Relaxed structures: Im-3m Li(100) on Pm-3m SmRh(100)

1 cell of Li(100) on 1 of SmRh(100), with [010] along [010]; the film is strained by −0.2% and −0.2% in the plane and +0.4% along its normal. The learned potential PET-MAD placed the film on the substrate, for up to three pairs of terminations. DFT then relaxed up to 6 Å on each side of the interface, with the rest of the substrate held and the rest of the film rigid, and the same atoms of each slab alone.

The interface (Li7Rh4Sm4), relaxed in r2SCAN+rVV10:
15
Lattice="3.4682 0 0 0 3.4682 0 0 0 36" pbc="T T F"
Sm 0.002 0.002 6.52
Rh 1.732 1.732 8.036
Sm 0.003 0.003 9.812
Rh 1.734 1.734 11.439
Sm 0 0 13.173
Rh 1.734 1.737 14.823
Sm 0.001 0.006 16.614
Rh 1.73 1.74 18.166
Li 3.454 0.005 19.458
Li 1.713 1.737 20.878
Li 3.441 0.001 22.736
Li 1.705 1.735 24.381
Li 3.438 0.005 26.072
Li 1.706 1.747 27.756
Li 3.44 0.015 29.612

The strained slab of Im-3m Li(100) alone (Li7), relaxed in r2SCAN+rVV10:
7
Lattice="3.4682 0 0 0 3.4682 0 0 0 24" pbc="T T F"
Li 3.441 0.006 6.783
Li 1.706 1.738 8.633
Li 3.435 3.463 10.31
Li 1.698 1.728 11.987
Li 3.432 3.466 13.678
Li 1.7 1.74 15.362
Li 3.433 0.008 17.217

The interface (Li7Rh4Sm4), relaxed in r2SCAN+rVV10:
15
Lattice="3.4682 0 0 0 3.4682 0 0 0 38.4" pbc="T T F"
Rh 1.727 1.726 7.424
Sm 3.463 3.461 8.637
Rh 1.731 1.732 10.4
Sm 0 0 11.996
Rh 1.734 1.734 13.73
Sm 3.468 0.001 15.405
Rh 1.732 1.735 17.206
Sm 3.465 0 18.81
Li 1.728 1.735 21.27
Li 3.46 0.001 22.834
Li 1.724 1.735 24.566
Li 3.458 0.002 26.228
Li 1.723 1.74 27.919
Li 3.459 0.013 29.603
Li 1.725 1.75 31.459
